Relaxed structures from a DFT study of an interstitial N2 molecule in amorphous In-Ga oxide (In:Ga = 1:2)

They can include metastable forms and reference structures, such as a clean host or a free molecule. Learned potentials proposed many of the starting structures, and made any amorphous part.

A periodic cell (Ga48In24N2O108), relaxed in r2SCAN:
182
Lattice="13.1812 0 0 0 13.1812 0 0 0 13.1812" pbc="T T T"
O 5.892 10.757 0.017
O 8.136 8.64 0.131
Ga 8.21 0.53 0.25
In 1.26 8.729 0.188
In 3.719 10.858 0.221
O 1.603 1.906 0.543
O 2.793 4.469 0.469
O 7.927 5.414 0.632
In 7.186 3.468 0.913
Ga 9.758 8.741 0.937
O 8.803 2.125 0.967
O 5.307 7.68 0.957
O 8.507 12.053 0.951
Ga 4.827 0.592 1.075
In 11.973 6.498 1.059
O 3.278 12.737 1.102
N 5.243 5.17 1.362
O 1.654 10.601 1.409
Ga 10.472 11.805 1.423
Ga 6.859 11.316 1.506
In 7.274 7.276 1.584
Ga 0.708 12.157 1.673
O 4.468 2.26 1.794
In 10.751 2.152 1.868
O 12.272 11.345 2.042
O 9.388 7.339 2.078
O 2.131 8.132 2.075
Ga 2.273 4.891 2.171
O 10.081 10.084 2.181
Ga 1.235 2.073 2.325
O 12.698 2.844 2.279
O 0.525 5.648 2.321
O 12.48 8.091 2.304
O 4.164 10.129 2.295
O 5.742 12.583 2.353
O 10.429 0.14 2.475
N 5.264 5.02 2.453
O 11.041 5.124 2.541
O 7.279 9.91 2.542
In 4.277 7.905 2.791
O 1.053 0.329 2.934
O 6.883 3.233 2.954
Ga 12.063 9.788 3.025
Ga 2.324 9.995 3.129
O 3.249 6.005 3.25
O 2.068 3.405 3.26
Ga 12.616 4.412 3.253
Ga 0.859 7.526 3.278
O 6.207 7.364 3.425
Ga 4.636 11.518 3.448
Ga 9.894 6.229 3.487
Ga 8.704 10.128 3.635
In 5.032 2.568 3.728
O 10.284 2.342 3.938
O 0.623 9.57 3.922
O 8.267 5.669 4.116
O 2.877 11.675 4.054
Ga 9.642 0.388 4.161
O 7.954 1.101 4.319
In 8.272 3.37 4.44
O 3.326 8.923 4.392
O 8.739 11.738 4.545
O 8.716 8.57 4.643
O 11.171 10.001 4.619
Ga 1.711 12.982 4.619
Ga 7.428 7.214 4.745
O 10.889 6.979 4.803
O 5.869 11.339 4.801
O 5.154 0.789 4.885
O 1.093 6.714 4.89
Ga 6.849 12.986 4.939
O 12.461 4.369 5.074
O 4.525 3.925 5.198
In 2.883 5.363 5.196
O 0.318 12.202 5.492
Ga 11.255 2.967 5.58
O 2.434 1.116 5.691
O 12.708 1.738 5.655
Ga 10.417 8.601 5.663
O 9.707 4.019 5.802
O 10.377 0.203 5.879
In 12.503 6.33 5.944
In 13.028 10.172 5.899
Ga 3.083 8.657 6.158
O 7.25 3.328 6.349
Ga 12.172 13.172 6.338
O 3.733 6.91 6.365
Ga 4.077 0.758 6.476
O 6.844 7.52 6.491
O 12.108 8.413 6.559
Ga 5.492 3.622 6.748
O 1.971 4.359 6.749
In 9.342 11.694 6.746
In 1.087 2.458 6.843
O 1.636 9.539 6.842
In 5.603 10.998 6.819
O 7.262 12.628 6.778
O 9.404 9.574 6.969
O 11.61 11.354 7.158
Ga 5.311 6.808 7.327
O 4.462 9.315 7.259
Ga 8.906 3.402 7.371
O 5.037 1.987 7.455
O 4.326 12.445 7.522
O 10.878 2.827 7.573
Ga 7.969 8.657 7.635
O 5.191 5.022 7.875
O 0.058 6.431 7.885
O 10.469 7.047 7.935
O 12.269 0.624 8.094
O 8.747 1.667 8.121
O 7.072 10.221 8.125
In 6.777 1.019 8.255
Ga 1.257 5.128 8.305
Ga 12.077 7.857 8.434
O 2.033 1.549 8.492
Ga 10.453 1.049 8.578
O 0.235 3.586 8.561
Ga 1.441 9.898 8.682
O 8.55 4.595 8.751
O 12.815 9.606 8.894
O 1.771 11.708 8.918
O 8.043 7.503 8.991
Ga 11.585 11.074 9.021
O 9.924 12.386 8.954
Ga 11.688 3.524 9.063
O 5.202 7.36 9.109
Ga 4.276 8.96 9.137
Ga 9.544 6.168 9.221
In 0.632 0.2 9.396
O 2.334 5.61 9.644
O 2.562 8.852 9.588
Ga 6.717 11.103 9.723
In 3.66 12.153 9.691
O 6.63 2.497 9.825
O 10.983 4.975 9.856
In 4.41 5.283 9.898
O 4.968 10.514 9.894
O 6.611 12.896 9.872
O 4.189 0.936 9.981
Ga 2.818 2.132 10.084
O 11.044 2.054 10.136
Ga 7.579 3.966 10.216
O 12.002 7.575 10.326
Ga 7.021 7.032 10.419
O 10.631 10.146 10.398
O 12.396 12.199 10.392
O 6.39 5.318 10.589
O 3.427 3.589 11.042
O 8.82 6.44 11.028
O 7.882 10.624 11.049
O 1.398 1.275 11.112
In 9.584 11.874 11.067
In 5.761 1.342 11.307
In 12.21 5.799 11.286
Ga 11.656 8.989 11.411
O 0.334 4.208 11.538
O 6.079 8.251 11.471
O 9.014 0.62 11.745
Ga 10.004 2.204 11.671
O 8.789 3.63 11.662
O 3.897 6.281 11.721
O 2.983 11.989 11.719
In 2.053 5.375 11.823
O 13.149 9.867 12.134
Ga 12.65 11.644 12.135
Ga 7.002 9.618 12.301
In 0.094 2.374 12.418
Ga 9.16 5.358 12.453
Ga 4.539 7.749 12.493
O 3.956 1.369 12.588
O 5.814 3.247 12.606
O 3.203 8.995 12.636
Ga 2.358 0.309 12.684
O 0.509 6.781 12.746
O 10.888 11.73 12.787
O 10.943 5.324 12.873
O 11.32 2.132 12.977
O 11.075 8.219 13.005
Ga 4.006 3.167 13.069
O 0.495 12.8 13.125
O 6.407 0.545 13.158

A periodic cell (Ga48In24N2O108), relaxed in HSE06:
182
Lattice="13.1812 0 0 0 13.1812 0 0 0 13.1812" pbc="T T T"
O 5.894 10.746 0.013
O 8.127 8.65 0.143
Ga 8.197 0.531 0.229
In 1.285 8.735 0.174
In 3.729 10.869 0.223
O 2.799 4.471 0.466
O 1.566 1.895 0.552
O 7.926 5.412 0.624
In 7.2 3.473 0.925
Ga 9.749 8.739 0.95
O 8.501 12.064 0.94
O 8.799 2.12 0.952
In 11.996 6.514 1.046
O 5.293 7.643 0.954
Ga 4.821 0.604 1.081
O 3.282 12.74 1.091
N 5.243 5.142 1.418
O 1.659 10.601 1.416
Ga 10.468 11.802 1.419
Ga 6.858 11.328 1.493
In 7.262 7.274 1.569
Ga 0.708 12.15 1.677
O 4.483 2.257 1.825
In 10.739 2.126 1.861
O 12.268 11.344 2.041
O 9.351 7.353 2.091
O 2.13 8.131 2.064
Ga 2.266 4.885 2.168
O 10.071 10.091 2.18
Ga 1.197 2.065 2.33
O 12.663 2.839 2.28
O 0.524 5.651 2.302
O 12.469 8.086 2.323
O 4.166 10.124 2.294
O 5.73 12.579 2.342
O 10.419 0.133 2.475
N 5.301 5.039 2.505
O 11.055 5.175 2.53
O 7.271 9.943 2.548
In 4.276 7.899 2.787
O 1.054 0.319 2.943
O 6.911 3.228 2.959
Ga 12.074 9.79 3.027
Ga 2.33 9.996 3.126
O 2.007 3.413 3.249
Ga 12.611 4.42 3.234
O 3.246 5.995 3.249
Ga 0.862 7.529 3.264
O 6.215 7.381 3.41
Ga 4.649 11.505 3.447
Ga 9.896 6.249 3.486
Ga 8.695 10.135 3.634
In 5.083 2.54 3.742
O 10.283 2.341 3.93
O 0.628 9.576 3.918
O 2.888 11.675 4.048
O 8.279 5.676 4.126
Ga 9.644 0.393 4.164
O 7.959 1.097 4.339
In 8.284 3.38 4.448
O 3.322 8.913 4.378
O 8.714 8.581 4.64
O 11.184 9.996 4.619
O 8.745 11.738 4.553
Ga 1.72 12.971 4.629
Ga 7.431 7.222 4.732
O 10.866 6.978 4.831
O 5.867 11.346 4.814
O 5.18 0.786 4.901
O 1.09 6.709 4.868
Ga 6.869 12.976 4.965
O 12.441 4.384 5.051
O 4.518 3.891 5.194
In 2.893 5.36 5.192
O 0.324 12.201 5.508
Ga 11.264 2.971 5.575
O 2.446 1.093 5.715
O 12.719 1.75 5.683
Ga 10.415 8.611 5.666
O 9.71 3.999 5.807
O 10.396 0.188 5.866
In 12.512 6.346 5.918
In 13.023 10.172 5.896
Ga 3.079 8.661 6.145
O 7.254 3.36 6.339
O 3.733 6.913 6.347
Ga 12.182 13.178 6.347
Ga 4.1 0.751 6.482
O 6.839 7.516 6.479
O 12.105 8.417 6.557
Ga 5.495 3.617 6.745
O 1.961 4.365 6.733
In 9.363 11.69 6.732
In 1.107 2.461 6.85
O 1.633 9.546 6.83
In 5.604 10.995 6.822
O 7.284 12.607 6.793
O 9.382 9.579 6.958
O 4.452 9.323 7.242
O 11.604 11.351 7.163
Ga 5.308 6.804 7.314
Ga 8.902 3.391 7.37
O 5.076 1.973 7.455
O 4.346 12.443 7.529
O 10.872 2.812 7.572
Ga 7.96 8.649 7.634
O 5.166 5.021 7.86
O 0.044 6.429 7.859
O 10.455 7.087 7.975
O 12.269 0.606 8.107
O 8.746 1.653 8.103
O 7.046 10.198 8.129
In 6.793 0.999 8.274
Ga 1.242 5.132 8.289
Ga 12.081 7.858 8.435
O 2.015 1.571 8.516
O 0.221 3.598 8.542
Ga 10.454 1.045 8.583
Ga 1.441 9.911 8.668
O 8.559 4.577 8.759
O 12.819 9.61 8.883
O 1.789 11.715 8.929
O 8.017 7.481 8.978
Ga 11.592 11.078 9.027
O 9.934 12.387 8.973
Ga 11.679 3.524 9.051
O 5.181 7.359 9.09
Ga 4.268 8.963 9.114
Ga 9.535 6.162 9.22
In 0.641 0.197 9.397
O 2.317 5.588 9.639
O 2.559 8.86 9.564
Ga 6.709 11.092 9.719
In 3.672 12.154 9.704
O 10.995 4.984 9.842
O 6.667 2.463 9.856
In 4.389 5.303 9.881
O 4.961 10.507 9.884
O 6.581 12.88 9.869
O 4.173 0.937 10
Ga 2.807 2.135 10.107
O 11.031 2.063 10.13
Ga 7.577 3.96 10.22
O 12.04 7.578 10.335
Ga 7.013 7.016 10.413
O 10.651 10.151 10.415
O 12.424 12.187 10.391
O 6.371 5.305 10.559
O 3.433 3.598 11.038
O 8.802 6.426 11.02
O 7.881 10.627 11.045
O 1.383 1.28 11.12
In 9.588 11.864 11.07
In 5.741 1.346 11.313
In 12.208 5.799 11.279
Ga 11.666 8.981 11.423
O 6.086 8.236 11.473
O 0.333 4.223 11.562
O 9.026 0.611 11.742
Ga 10.003 2.199 11.67
O 8.801 3.634 11.657
O 3.877 6.299 11.701
O 3.005 12.003 11.726
In 2.052 5.376 11.822
Ga 12.651 11.639 12.136
O 13.147 9.863 12.156
Ga 7.005 9.613 12.294
In 0.091 2.387 12.418
Ga 9.164 5.357 12.449
Ga 4.538 7.75 12.488
O 3.94 1.395 12.603
O 5.825 3.243 12.633
O 3.219 9.01 12.641
Ga 2.353 0.311 12.692
O 0.52 6.795 12.745
O 10.89 11.74 12.785
O 10.945 5.362 12.863
O 11.322 2.141 12.972
O 11.067 8.229 13.017
O 6.392 0.542 13.147
Ga 4.017 3.188 13.063
O 0.507 12.777 13.128
